Relaxed point defects in MoW6Si14N28 (R3)

Each is one defect in a periodic cell, named by the atoms that it adds and removes. Nearby atoms may have rearranged, and its site needn't be the most stable one. Unless it was free, the lattice is the bulk crystal's, which may come from another functional.

N in place of one W atom (Mo3N85Si42W17, charge -3), loosely relaxed in r2SCAN+rVV10:
147
Lattice="0 -4.4196 9.9396 -11.4823 -6.6293 0 0 -13.2587 0" pbc="T T T"
W -9.837 -10.773 0
Mo -7.654 -8.847 0
W -2.717 -7.883 0
W -1.092 -3.151 0
N -8.857 -14.085 0.574
N -9.296 -17.981 1.233
N -7.104 -16.093 1.241
N -4.938 -14.19 1.235
N -0.007 -13.254 1.25
N -5.476 -11.366 1.249
N -8.758 -7.564 1.248
N -6.564 -5.682 1.248
N -4.386 -3.792 1.248
N -9.703 -15.045 1.268
N -7.771 -13.358 1.264
N -10.443 -12.252 1.274
N -2.736 -12.31 1.251
N -8.209 -10.427 1.257
N -0.545 -10.428 1.251
N -10.94 -9.459 1.256
N -3.273 -9.468 1.253
N -5.998 -8.523 1.252
N -1.091 -7.561 1.255
N -3.829 -6.625 1.251
N -1.652 -4.72 1.255
N -2.186 -1.884 1.253
Si -10.412 -12.282 2.934
Si -9.297 -17.98 2.958
Si -4.38 -17.038 2.975
Si -7.111 -16.092 2.965
Si -9.833 -15.12 3.024
Si -2.196 -15.142 2.979
Si -4.933 -14.198 2.958
Si -7.685 -13.256 3.022
Si -0.008 -13.247 2.978
Si -2.74 -12.301 2.978
Si -5.477 -11.351 2.966
Si -8.212 -10.414 2.968
Si -0.553 -10.405 2.967
Si -10.948 -9.465 2.981
Si -3.279 -9.462 2.978
Si -6.017 -8.519 2.975
Si -8.757 -7.57 2.973
Si -1.089 -7.564 2.967
Si -3.824 -6.621 2.977
Si -6.566 -5.677 2.976
Si -1.639 -4.72 2.98
N -10.389 -16.709 3.441
N -9.847 -19.555 3.463
N -7.659 -17.672 3.463
N -5.472 -15.773 3.468
N -8.192 -14.839 3.531
N -0.559 -14.819 3.481
N -10.94 -13.874 3.492
N -3.297 -13.878 3.471
N -6.033 -12.933 3.451
N -8.76 -11.984 3.495
N -1.101 -11.986 3.481
N -3.834 -11.04 3.479
N -6.565 -10.092 3.479
N -9.302 -9.144 3.477
N -1.643 -9.146 3.477
N -4.375 -8.2 3.478
N -7.112 -7.255 3.471
N -2.191 -6.302 3.481
N -4.926 -5.36 3.473
N -0.022 -4.39 3.531
N -2.747 -3.458 3.48
N -10.394 -21.168 6.4
N -8.2 -19.256 6.434
N -5.997 -17.355 6.401
N -1.096 -16.42 6.449
N -0.004 -8.836 6.433
N -10.933 -18.309 6.459
N -8.75 -16.417 6.462
N -3.82 -15.462 6.453
N -6.562 -14.518 6.461
N -9.295 -13.576 6.466
N -1.637 -13.568 6.46
N -4.373 -12.625 6.461
N -7.108 -11.683 6.465
N -9.841 -10.739 6.46
N -2.188 -10.729 6.462
N -4.922 -9.785 6.46
N -7.655 -8.84 6.459
N -2.738 -7.889 6.459
N -5.467 -6.942 6.456
N -0.548 -6 6.457
N -3.278 -5.049 6.454
Si -4.927 -18.611 6.938
Si -2.732 -16.728 6.946
Si -5.469 -15.79 6.942
Si -0.536 -14.836 6.94
Si -9.307 -9.148 6.938
Si -7.119 -7.246 6.934
Si -2.186 -6.313 6.95
Si -0.002 -4.423 6.943
Si -9.841 -19.572 6.988
Si -7.656 -17.678 6.987
Si -10.384 -16.739 7.035
Si -8.208 -14.852 6.965
Si -10.939 -13.905 6.957
Si -3.271 -13.886 6.955
Si -6.014 -12.948 6.959
Si -8.752 -12.003 6.959
Si -1.076 -11.988 6.968
Si -3.821 -11.046 6.955
Si -6.565 -10.101 6.951
Si -1.627 -9.151 6.957
Si -4.375 -8.203 6.952
N -9.867 -19.713 8.649
N -9.298 -22.425 8.677
N -7.116 -20.5 8.669
N -4.913 -18.613 8.676
N -7.517 -17.661 8.65
N -10.427 -16.694 8.701
N -2.734 -16.73 8.679
N -5.462 -15.772 8.673
N -0.557 -14.855 8.67
N -8.218 -14.846 8.687
N -10.938 -13.885 8.686
N -3.273 -13.883 8.684
N -6 -12.942 8.686
N -8.755 -11.99 8.687
N -1.091 -11.965 8.687
N -3.827 -11.047 8.685
N -6.562 -10.104 8.681
N -1.649 -9.142 8.686
N -4.384 -8.214 8.681
N -2.182 -6.308 8.68
N -0.005 -4.42 8.678
W -10.942 -22.728 9.929
W -8.774 -20.813 9.894
Mo -11.459 -19.878 9.921
Mo -3.83 -19.883 9.934
W -6.571 -18.903 9.895
W -1.644 -17.995 9.934
W -4.377 -17.036 9.929
W -7.139 -16.115 9.918
W -2.179 -15.149 9.935
W -4.915 -14.208 9.936
W -10.393 -12.313 9.937
W -5.466 -11.367 9.936
W -8.205 -10.416 9.934
W -0.507 -10.414 9.938
W -3.281 -9.466 9.938
W -6.02 -8.522 9.933

N in place of one W atom (Mo3N85Si42W17, charge -5), loosely relaxed in r2SCAN+rVV10:
147
Lattice="0 -4.4196 9.9396 -11.4823 -6.6293 0 0 -13.2587 0" pbc="T T T"
Mo -3.855 -15.455 0.013
W -4.374 -12.614 0.015
W -7.11 -11.634 0.025
W -9.827 -10.773 0
W -3.287 -5.04 0
W -6.039 -4.089 0.004
W -6.664 -14.414 0.094
N -8.814 -14.477 0.307
N -9.316 -18.022 1.223
N -9.707 -15.092 1.185
N -0.012 -13.267 1.248
N -0.556 -10.442 1.239
N -5.996 -8.505 1.248
N -8.767 -7.56 1.241
N -1.092 -7.566 1.244
N -6.573 -5.68 1.245
N -7.114 -16.125 1.275
N -4.94 -14.174 1.286
N -10.412 -12.275 1.258
N -2.727 -12.315 1.264
N -5.415 -11.318 1.275
N -8.205 -10.385 1.263
N -10.944 -9.466 1.255
N -3.264 -9.457 1.252
N -3.829 -6.617 1.25
N -1.646 -4.727 1.25
N -4.394 -3.79 1.258
N -2.19 -1.889 1.257
N -7.426 -13.033 1.413
Si -9.291 -17.969 2.945
Si -9.783 -15.092 2.933
Si -10.366 -12.288 2.914
Si -1.064 -7.56 2.95
Si -11.479 -19.876 2.975
Si -4.377 -17.03 2.981
Si -7.103 -16.077 2.979
Si -2.184 -15.142 2.98
Si -4.92 -14.176 3.019
Si -7.616 -13.188 3.032
Si -2.717 -12.296 2.99
Si -5.45 -11.359 2.999
Si -8.202 -10.404 2.977
Si -0.529 -10.392 2.952
Si -10.936 -9.468 2.978
Si -3.26 -9.455 2.974
Si -6.008 -8.515 2.969
Si -8.753 -7.562 2.964
Si -3.815 -6.615 2.974
Si -6.566 -5.669 2.972
Si -1.622 -4.722 2.972
N -10.368 -16.684 3.408
N -9.84 -19.549 3.464
N -7.658 -17.671 3.473
N -5.456 -15.769 3.498
N -8.16 -14.799 3.506
N -0.547 -14.82 3.479
N -10.915 -13.877 3.46
N -3.26 -13.875 3.493
N -1.076 -11.976 3.482
N -8.752 -11.945 3.547
N -3.797 -11.027 3.496
N -6.549 -10.084 3.484
N -9.295 -9.129 3.475
N -1.624 -9.138 3.47
N -4.364 -8.195 3.475
N -7.107 -7.252 3.464
N -2.179 -6.302 3.476
N -4.922 -5.359 3.472
N -0.006 -4.394 3.517
N -2.735 -3.462 3.478
N -5.946 -12.912 3.627
N -10.414 -21.207 6.316
N -10.953 -18.304 6.415
N -6.013 -17.359 6.434
N -1.115 -16.441 6.43
N -1.644 -13.575 6.444
N -9.86 -10.761 6.431
N -0.018 -8.842 6.427
N -0.569 -6.016 6.449
N -8.216 -19.251 6.466
N -8.754 -16.418 6.468
N -3.827 -15.466 6.454
N -6.565 -14.52 6.47
N -9.306 -13.585 6.458
N -4.373 -12.623 6.467
N -7.117 -11.68 6.466
N -2.201 -10.727 6.453
N -4.933 -9.782 6.463
N -7.665 -8.833 6.461
N -2.756 -7.894 6.464
N -5.486 -6.939 6.48
N -3.304 -5.059 6.475
Si -9.879 -19.594 6.936
Si -0.544 -14.852 6.917
Si -8.765 -12.011 6.947
Si -9.326 -9.163 6.901
Si -0.017 -4.438 6.928
Si -4.953 -18.613 6.995
Si -7.676 -17.674 7.048
Si -10.389 -16.749 7.027
Si -2.747 -16.738 6.952
Si -5.476 -15.794 6.963
Si -8.213 -14.854 6.974
Si -10.949 -13.914 6.951
Si -3.275 -13.89 6.954
Si -6.018 -12.946 6.957
Si -1.086 -11.99 6.95
Si -3.83 -11.043 6.957
Si -6.578 -10.096 6.954
Si -1.637 -9.154 6.958
Si -4.394 -8.198 6.967
Si -7.139 -7.24 6.99
Si -2.205 -6.32 6.96
N -9.326 -22.468 8.632
N -10.034 -19.824 8.551
N -0.604 -14.901 8.642
N -7.128 -20.472 8.703
N -4.959 -18.605 8.726
N -7.52 -17.597 8.701
N -10.423 -16.708 8.689
N -2.747 -16.744 8.681
N -5.44 -15.762 8.686
N -8.202 -14.827 8.687
N -10.947 -13.894 8.677
N -3.272 -13.883 8.678
N -5.997 -12.93 8.682
N -8.769 -11.995 8.673
N -1.111 -11.964 8.665
N -3.834 -11.034 8.682
N -6.567 -10.093 8.679
N -1.653 -9.144 8.684
N -4.399 -8.203 8.693
N -2.202 -6.313 8.687
N -0.023 -4.443 8.662
W -10.96 -22.754 9.911
W -8.839 -20.866 9.881
W -1.652 -18.004 9.936
W -2.192 -15.163 9.93
W -4.902 -14.194 9.939
Mo -7.659 -13.25 9.935
Mo -0.027 -13.285 9.872
W -10.404 -12.325 9.928
W -2.722 -12.297 9.931
W -5.47 -11.355 9.934
W -8.216 -10.424 9.918
W -0.498 -10.427 9.927
W -1.098 -7.574 9.938

N in place of one W atom (Mo3N85Si42W17, charge -2, atomic moments summing to 0.8 μB), loosely relaxed in r2SCAN+rVV10:
147
Lattice="0 -4.4196 9.9396 -11.4823 -6.6293 0 0 -13.2587 0" pbc="T T T"
W -9.865 -10.767 -0.001
Mo -7.657 -8.851 0.001
W -2.714 -7.885 -0.001
N -8.835 -14.106 0.563
N -9.296 -17.983 1.233
N -7.101 -16.098 1.241
N -4.935 -14.19 1.236
N -0.006 -13.251 1.249
N -5.484 -11.37 1.245
N -8.214 -10.446 1.249
N -0.541 -10.417 1.245
N -8.757 -7.568 1.248
N -1.079 -7.558 1.249
N -3.826 -6.627 1.25
N -6.564 -5.685 1.247
N -4.386 -3.791 1.247
N -9.688 -15.052 1.272
N -7.762 -13.374 1.27
N -2.736 -12.307 1.25
N -10.456 -12.236 1.265
N -10.944 -9.45 1.255
N -3.273 -9.467 1.252
N -6.001 -8.525 1.251
N -1.66 -4.714 1.255
N -2.186 -1.88 1.252
Si -10.414 -12.28 2.938
Si -9.295 -17.982 2.961
Si -4.379 -17.039 2.976
Si -7.107 -16.097 2.969
Si -9.827 -15.123 3.032
Si -2.196 -15.14 2.98
Si -4.931 -14.199 2.961
Si -7.682 -13.264 3.033
Si -0.007 -13.246 2.98
Si -2.74 -12.3 2.979
Si -5.478 -11.352 2.967
Si -8.213 -10.417 2.966
Si -0.553 -10.402 2.967
Si -10.949 -9.461 2.983
Si -3.28 -9.461 2.979
Si -6.018 -8.519 2.978
Si -8.756 -7.571 2.975
Si -1.088 -7.563 2.966
Si -3.825 -6.622 2.978
Si -6.564 -5.679 2.977
Si -1.643 -4.718 2.982
N -10.388 -16.709 3.44
N -9.846 -19.557 3.464
N -7.658 -17.674 3.465
N -5.47 -15.774 3.469
N -8.188 -14.844 3.539
N -0.559 -14.818 3.481
N -10.935 -13.873 3.484
N -3.296 -13.877 3.471
N -6.032 -12.934 3.451
N -8.762 -11.99 3.487
N -1.1 -11.981 3.475
N -3.837 -11.04 3.474
N -6.569 -10.095 3.475
N -9.301 -9.147 3.472
N -1.642 -9.143 3.474
N -4.376 -8.2 3.477
N -7.112 -7.257 3.472
N -2.189 -6.303 3.476
N -4.924 -5.361 3.472
N -0.022 -4.39 3.522
N -2.747 -3.457 3.48
N -10.394 -21.168 6.401
N -8.201 -19.255 6.443
N -5.998 -17.356 6.404
N -0.004 -8.835 6.441
N -10.929 -18.307 6.468
N -8.753 -16.421 6.469
N -1.096 -16.417 6.454
N -3.822 -15.461 6.459
N -6.564 -14.52 6.464
N -9.295 -13.578 6.468
N -1.636 -13.568 6.462
N -4.373 -12.625 6.462
N -7.108 -11.684 6.464
N -9.841 -10.74 6.459
N -2.186 -10.729 6.464
N -4.922 -9.786 6.46
N -7.655 -8.84 6.459
N -2.739 -7.887 6.457
N -5.468 -6.941 6.457
N -0.549 -5.998 6.456
N -3.278 -5.047 6.454
Si -4.925 -18.612 6.935
Si -2.733 -16.727 6.946
Si -5.469 -15.79 6.942
Si -0.536 -14.835 6.941
Si -6.564 -10.102 6.949
Si -9.305 -9.15 6.935
Si -7.118 -7.248 6.935
Si -2.187 -6.311 6.948
Si -0.002 -4.421 6.942
Si -9.842 -19.578 6.982
Si -7.651 -17.678 6.981
Si -10.388 -16.734 7.026
Si -8.208 -14.853 6.963
Si -10.94 -13.899 6.955
Si -3.272 -13.885 6.954
Si -6.015 -12.948 6.958
Si -8.751 -12.003 6.957
Si -1.077 -11.988 6.964
Si -3.822 -11.046 6.954
Si -1.633 -9.148 6.954
Si -4.376 -8.203 6.95
N -9.299 -22.425 8.677
N -7.116 -20.502 8.672
N -9.872 -19.717 8.65
N -4.914 -18.612 8.676
N -7.511 -17.655 8.652
N -10.441 -16.676 8.708
N -2.735 -16.727 8.68
N -5.465 -15.775 8.679
N -8.216 -14.861 8.69
N -0.554 -14.85 8.676
N -10.941 -13.875 8.686
N -3.273 -13.883 8.686
N -6.002 -12.945 8.687
N -8.755 -11.993 8.687
N -1.082 -11.969 8.688
N -3.825 -11.048 8.686
N -6.562 -10.107 8.682
N -1.656 -9.136 8.685
N -4.385 -8.214 8.681
N -2.182 -6.304 8.681
N -0.005 -4.417 8.679
W -10.941 -22.727 9.93
W -8.77 -20.821 9.896
Mo -11.452 -19.873 9.916
Mo -3.831 -19.881 9.934
W -6.564 -18.911 9.899
W -1.644 -17.99 9.934
W -4.375 -17.038 9.931
W -7.135 -16.125 9.912
W -2.179 -15.147 9.935
W -4.918 -14.208 9.937
W -10.392 -12.306 9.937
W -5.465 -11.369 9.936
W -8.204 -10.417 9.933
W -0.516 -10.393 9.937
W -3.287 -9.465 9.937
W -6.019 -8.524 9.933
W -1.097 -7.563 9.938

N in place of one W atom (Mo3N85Si42W17, charge -4, atomic moments summing to 0.8 μB), loosely relaxed in r2SCAN+rVV10:
147
Lattice="0 -4.4196 9.9396 -11.4823 -6.6293 0 0 -13.2587 0" pbc="T T T"
Mo -3.837 -15.46 0.005
W -6.59 -14.434 0.024
W -4.367 -12.616 0.006
W -7.1 -11.654 0.015
W -9.829 -10.777 0.003
N -9.002 -14.369 0.426
N -9.314 -18.01 1.23
N -7.12 -16.085 1.249
N -9.806 -15.157 1.236
N -0.008 -13.266 1.25
N -0.556 -10.445 1.25
N -3.265 -9.461 1.249
N -5.997 -8.507 1.25
N -8.762 -7.563 1.245
N -1.102 -7.565 1.243
N -3.832 -6.615 1.249
N -6.572 -5.674 1.245
N -4.913 -14.18 1.266
N -7.438 -13.134 1.342
N -10.433 -12.269 1.261
N -2.726 -12.311 1.259
N -5.422 -11.328 1.27
N -8.202 -10.404 1.258
N -10.94 -9.465 1.253
N -1.65 -4.721 1.251
N -4.392 -3.787 1.254
N -2.184 -1.886 1.256
Si -10.38 -12.287 2.916
Si -11.48 -19.88 2.978
Si -9.295 -17.977 2.955
Si -4.377 -17.03 2.978
Si -7.109 -16.075 2.961
Si -9.819 -15.11 2.991
Si -2.184 -15.142 2.98
Si -4.917 -14.178 2.996
Si -7.621 -13.211 2.992
Si -2.721 -12.299 2.987
Si -5.448 -11.352 2.994
Si -8.2 -10.409 2.969
Si -0.539 -10.403 2.966
Si -10.937 -9.469 2.977
Si -3.264 -9.455 2.973
Si -6.009 -8.514 2.97
Si -8.751 -7.569 2.968
Si -1.078 -7.56 2.953
Si -3.819 -6.615 2.973
Si -6.565 -5.668 2.972
Si -1.627 -4.719 2.973
N -10.379 -16.704 3.442
N -9.839 -19.556 3.466
N -7.657 -17.663 3.461
N -5.465 -15.766 3.478
N -8.181 -14.805 3.486
N -0.547 -14.823 3.48
N -10.93 -13.873 3.473
N -3.267 -13.877 3.487
N -8.744 -11.968 3.505
N -1.082 -11.985 3.485
N -3.801 -11.028 3.493
N -6.55 -10.085 3.482
N -9.293 -9.139 3.476
N -1.628 -9.14 3.472
N -4.365 -8.195 3.474
N -7.107 -7.25 3.466
N -2.184 -6.3 3.474
N -4.923 -5.356 3.472
N -0.008 -4.395 3.518
N -2.739 -3.459 3.478
N -5.965 -12.914 3.573
N -10.407 -21.19 6.351
N -10.947 -18.309 6.437
N -6.01 -17.356 6.436
N -1.109 -16.437 6.431
N -1.642 -13.573 6.447
N -9.851 -10.751 6.443
N -0.012 -8.84 6.429
N -8.209 -19.249 6.455
N -8.751 -16.418 6.476
N -3.823 -15.464 6.452
N -6.563 -14.519 6.467
N -9.3 -13.583 6.461
N -4.373 -12.623 6.463
N -7.114 -11.678 6.467
N -2.196 -10.727 6.454
N -4.931 -9.781 6.461
N -7.662 -8.831 6.467
N -2.75 -7.891 6.46
N -5.48 -6.938 6.474
N -0.559 -6.011 6.451
N -3.294 -5.055 6.465
Si -2.74 -16.735 6.947
Si -0.544 -14.85 6.916
Si -9.32 -9.157 6.92
Si -0.011 -4.434 6.932
Si -9.862 -19.585 6.957
Si -4.941 -18.611 6.97
Si -7.669 -17.676 7.038
Si -10.39 -16.746 7.033
Si -5.471 -15.789 6.957
Si -8.21 -14.852 6.976
Si -10.944 -13.911 6.955
Si -3.274 -13.887 6.953
Si -6.016 -12.944 6.957
Si -8.759 -12.008 6.951
Si -1.086 -11.99 6.955
Si -3.827 -11.042 6.954
Si -6.573 -10.095 6.955
Si -1.635 -9.152 6.956
Si -4.387 -8.199 6.96
Si -7.132 -7.237 6.975
Si -2.197 -6.317 6.954
N -9.957 -19.785 8.592
N -0.583 -14.889 8.643
N -9.316 -22.45 8.655
N -7.13 -20.465 8.699
N -4.931 -18.605 8.704
N -7.538 -17.64 8.705
N -10.431 -16.705 8.694
N -2.738 -16.738 8.677
N -5.439 -15.763 8.681
N -8.203 -14.836 8.69
N -10.941 -13.893 8.681
N -3.272 -13.884 8.679
N -5.999 -12.93 8.682
N -8.762 -11.993 8.678
N -1.112 -11.967 8.671
N -3.835 -11.034 8.681
N -6.569 -10.091 8.682
N -1.653 -9.141 8.682
N -4.394 -8.204 8.686
N -2.191 -6.31 8.681
N -0.015 -4.437 8.666
W -10.956 -22.75 9.918
W -8.819 -20.848 9.899
W -1.645 -18.001 9.934
W -2.18 -15.161 9.931
W -4.907 -14.189 9.937
Mo -7.656 -13.256 9.937
Mo -0.037 -13.288 9.895
W -10.395 -12.321 9.931
W -2.728 -12.294 9.932
W -5.468 -11.356 9.934
W -8.216 -10.421 9.926
W -0.513 -10.423 9.93
W -3.288 -9.456 9.937
W -6.032 -8.504 9.938
W -1.097 -7.57 9.937

N in place of one Mo atom (Mo2N85Si42W18, charge +1), loosely relaxed in r2SCAN+rVV10:
147
Lattice="0 -4.4196 9.9396 -11.4823 -6.6293 0 0 -13.2587 0" pbc="T T T"
W -5.471 -6.949 0.001
W -6.025 -4.113 0
N -11.25 -14.794 0.573
N -9.357 -17.934 1.215
N -7.13 -16.086 1.241
N -4.935 -14.202 1.246
N -7.662 -13.253 1.236
N -0.01 -13.297 1.241
N -2.749 -12.354 1.241
N -5.463 -11.354 1.242
N -8.2 -10.422 1.245
N -10.928 -9.479 1.246
N -3.197 -9.46 1.215
N -5.989 -8.525 1.247
N -8.755 -7.557 1.243
N -3.806 -6.633 1.244
N -6.578 -5.685 1.249
N -1.637 -4.743 1.239
N -4.387 -3.805 1.249
N -9.975 -15.056 1.287
N -10.381 -12.298 1.253
N -0.606 -10.588 1.271
N -0.929 -7.583 1.288
N -2.183 -1.918 1.25
Si -9.313 -17.986 2.957
Si -4.381 -17.058 2.982
Si -7.116 -16.108 2.976
Si -2.191 -15.167 2.985
Si -4.927 -14.215 2.979
Si -7.657 -13.253 2.972
Si -0.01 -13.273 2.985
Si -10.383 -12.299 2.994
Si -2.735 -12.332 2.984
Si -5.464 -11.365 2.977
Si -0.561 -10.459 2.969
Si -8.197 -10.413 2.981
Si -10.934 -9.473 2.982
Si -3.261 -9.476 2.958
Si -6.01 -8.529 2.981
Si -8.75 -7.574 2.978
Si -3.829 -6.641 2.98
Si -6.57 -5.691 2.984
Si -1.638 -4.739 2.976
Si -9.866 -15.141 3.063
Si -1.067 -7.583 3.065
N -9.847 -19.566 3.454
N -7.671 -17.683 3.456
N -10.406 -16.73 3.477
N -5.479 -15.794 3.469
N -0.55 -14.851 3.474
N -8.212 -14.84 3.453
N -3.29 -13.908 3.474
N -6.018 -12.945 3.465
N -8.743 -11.993 3.476
N -1.106 -12.031 3.515
N -3.819 -11.05 3.452
N -6.557 -10.104 3.473
N -9.294 -9.153 3.471
N -1.625 -9.166 3.476
N -4.361 -8.222 3.46
N -7.108 -7.269 3.473
N -2.182 -6.328 3.457
N -4.925 -5.381 3.47
N -0.002 -4.42 3.475
N -2.74 -3.49 3.471
N -10.926 -13.866 3.553
N -8.194 -19.257 6.429
N -1.102 -16.445 6.422
N -2.195 -10.734 6.43
N -10.402 -21.154 6.46
N -10.939 -18.322 6.472
N -6.013 -17.362 6.46
N -8.75 -16.417 6.454
N -3.822 -15.472 6.471
N -6.56 -14.523 6.461
N -9.294 -13.576 6.462
N -1.63 -13.587 6.462
N -4.367 -12.636 6.467
N -7.108 -11.686 6.466
N -9.846 -10.734 6.47
N -4.929 -9.794 6.464
N -7.665 -8.843 6.472
N -0.001 -8.849 6.456
N -2.74 -7.903 6.457
N -5.47 -6.953 6.461
N -0.55 -6.015 6.456
N -3.286 -5.067 6.456
Si -4.924 -18.632 6.946
Si -7.655 -17.683 6.934
Si -10.391 -16.744 6.931
Si -2.732 -16.748 6.938
Si -5.464 -15.784 6.948
Si -8.2 -14.838 6.947
Si -10.935 -13.899 6.944
Si -3.264 -13.895 6.947
Si -3.825 -11.052 6.936
Si -1.645 -9.166 6.935
Si -9.311 -9.149 6.949
Si -4.38 -8.216 6.948
Si -7.113 -7.26 6.936
Si -2.191 -6.327 6.945
Si -0.009 -4.432 6.938
Si -9.84 -19.583 6.954
Si -0.555 -14.864 6.965
Si -6.01 -12.946 6.95
Si -8.75 -11.996 6.951
Si -1.101 -12.005 6.952
Si -6.569 -10.106 6.951
N -9.332 -22.366 8.694
N -7.096 -20.517 8.688
N -9.696 -19.586 8.662
N -4.933 -18.623 8.683
N -7.654 -17.667 8.68
N -2.748 -16.774 8.684
N -10.391 -16.745 8.675
N -5.463 -15.772 8.685
N -0.604 -14.997 8.667
N -8.201 -14.842 8.684
N -10.928 -13.9 8.681
N -3.222 -13.873 8.693
N -5.99 -12.942 8.689
N -8.753 -11.977 8.687
N -1.218 -11.915 8.663
N -3.838 -11.042 8.689
N -6.575 -10.105 8.691
N -1.64 -9.153 8.68
N -4.388 -8.225 8.686
N -2.184 -6.337 8.68
N -0.01 -4.458 8.683
W -11.024 -22.752 9.931
W -8.746 -20.772 9.894
W -6.557 -18.933 9.933
W -9.296 -17.991 9.916
W -1.652 -18.039 9.932
W -4.387 -17.052 9.933
W -7.105 -16.09 9.932
W -9.835 -15.156 9.935
W -2.14 -15.228 9.93
W -4.881 -14.199 9.935
Mo -7.648 -13.251 9.935
W -10.381 -12.325 9.933
W -2.695 -12.259 9.896
W -8.227 -10.39 9.935
W -0.541 -10.416 9.918
W -3.286 -9.467 9.936
W -1.089 -7.585 9.933
Mo -3.835 -6.64 9.935

N in place of one Mo atom (Mo2N85Si42W18, charge -1), loosely relaxed in r2SCAN+rVV10:
147
Lattice="0 -4.4196 9.9396 -11.4823 -6.6293 0 0 -13.2587 0" pbc="T T T"
N -0.707 -9.43 0
N -0.55 -10.443 1.128
N -11.478 -19.924 1.249
N -9.28 -18.008 1.249
N -9.756 -15.143 1.233
N -10.402 -12.356 1.234
N -5.473 -11.363 1.25
N -8.209 -10.436 1.248
N -3.258 -9.472 1.239
N -5.997 -8.533 1.249
N -8.751 -7.584 1.25
N -3.83 -6.628 1.247
N -7.088 -16.107 1.255
N -4.929 -14.21 1.26
N -7.635 -13.261 1.253
N -2.767 -12.364 1.255
N -10.927 -9.486 1.251
N -1.182 -7.428 1.276
N -6.554 -5.695 1.252
N -1.661 -4.711 1.251
N -4.382 -3.797 1.257
N -2.178 -1.905 1.255
Si -9.824 -15.136 2.921
Si -0.533 -10.362 2.918
Si -11.472 -19.883 2.977
Si -9.291 -17.988 2.975
Si -4.375 -17.042 2.988
Si -7.105 -16.092 2.984
Si -2.183 -15.149 2.986
Si -4.916 -14.203 2.992
Si -7.649 -13.263 2.984
Si -10.39 -12.322 2.962
Si -2.734 -12.305 2.983
Si -5.466 -11.361 2.981
Si -8.203 -10.422 2.978
Si -10.934 -9.472 2.982
Si -3.273 -9.461 2.967
Si -6.01 -8.523 2.979
Si -8.746 -7.578 2.98
Si -1.097 -7.536 2.956
Si -3.821 -6.62 2.985
Si -6.562 -5.681 2.982
Si -1.647 -4.73 2.987
N -10.389 -16.718 3.429
N -1.077 -11.953 3.395
N -1.63 -9.133 3.436
N -9.838 -19.57 3.474
N -7.652 -17.675 3.476
N -5.46 -15.779 3.49
N -8.186 -14.832 3.504
N -0.543 -14.83 3.482
N -10.932 -13.891 3.469
N -3.271 -13.882 3.49
N -6.005 -12.936 3.485
N -8.749 -11.998 3.47
N -3.822 -11.04 3.469
N -6.561 -10.1 3.475
N -9.293 -9.156 3.478
N -4.368 -8.205 3.472
N -7.105 -7.263 3.474
N -2.202 -6.287 3.528
N -4.923 -5.363 3.479
N 0.001 -4.42 3.471
N -2.734 -3.462 3.488
N -8.187 -19.253 6.437
N -2.201 -10.709 6.409
N -5.461 -6.942 6.449
N -10.389 -21.139 6.51
N -10.932 -18.313 6.47
N -6.006 -17.357 6.455
N -8.749 -16.42 6.468
N -1.077 -16.372 6.541
N -11.481 -15.472 6.469
N -3.821 -15.459 6.469
N -6.559 -14.52 6.464
N -9.293 -13.575 6.461
N -1.63 -13.553 6.499
N -4.367 -12.624 6.466
N -7.105 -11.682 6.463
N -9.838 -10.73 6.463
N -4.924 -9.784 6.46
N -7.653 -8.837 6.463
N -2.736 -7.883 6.452
N -0.542 -5.991 6.456
N -3.272 -5.043 6.451
Si -4.917 -18.623 6.942
Si -7.649 -17.683 6.949
Si -2.735 -16.725 6.95
Si -10.933 -13.893 6.947
Si -3.821 -11.04 6.95
Si -1.646 -9.15 6.945
Si -4.374 -8.204 6.946
Si -2.184 -6.311 6.943
Si -9.823 -19.555 7.016
Si -10.39 -16.742 6.971
Si -5.466 -15.781 6.951
Si -8.202 -14.842 6.951
Si -0.533 -14.782 7.017
Si -3.273 -13.88 6.968
Si -6.01 -12.943 6.953
Si -8.746 -11.998 6.953
Si -1.096 -11.955 6.98
Si -11.473 -11.045 6.957
Si -6.561 -10.101 6.953
Si -9.291 -9.15 6.962
Si -7.104 -7.254 6.951
N -9.28 -22.427 8.688
N -7.088 -20.528 8.682
N -9.756 -19.563 8.705
N -4.929 -18.63 8.676
N -7.635 -17.682 8.683
N -10.402 -16.778 8.701
N -2.767 -16.783 8.68
N -5.472 -15.783 8.685
N -8.208 -14.857 8.684
N -10.927 -13.906 8.682
N -3.256 -13.891 8.697
N -5.996 -12.952 8.685
N -8.751 -12.002 8.686
N -1.181 -11.849 8.661
N -11.478 -11.083 8.686
N -3.83 -11.048 8.69
N -6.554 -10.115 8.685
N -1.662 -9.133 8.683
N -4.383 -8.217 8.679
N -2.178 -6.324 8.678
N -0.55 -14.864 8.807
W -10.887 -22.798 9.938
W -8.75 -20.831 9.939
W -6.551 -18.95 9.937
W -9.269 -18.067 9.938
W -1.649 -18.028 9.937
W -4.4 -17.071 9.937
W -7.115 -16.104 9.936
W -2.235 -15.261 9.938
W -9.845 -15.189 9.936
W -4.909 -14.209 9.937
Mo -7.649 -13.269 9.936
W -10.384 -12.335 9.937
W -2.681 -12.282 9.938
W -5.462 -11.377 9.938
W -8.191 -10.427 9.938
W -0.596 -10.428 9.937
W -3.298 -9.461 9.938
W -6.012 -8.533 9.938
W -1.089 -7.58 9.936
Mo -3.83 -6.637 9.937
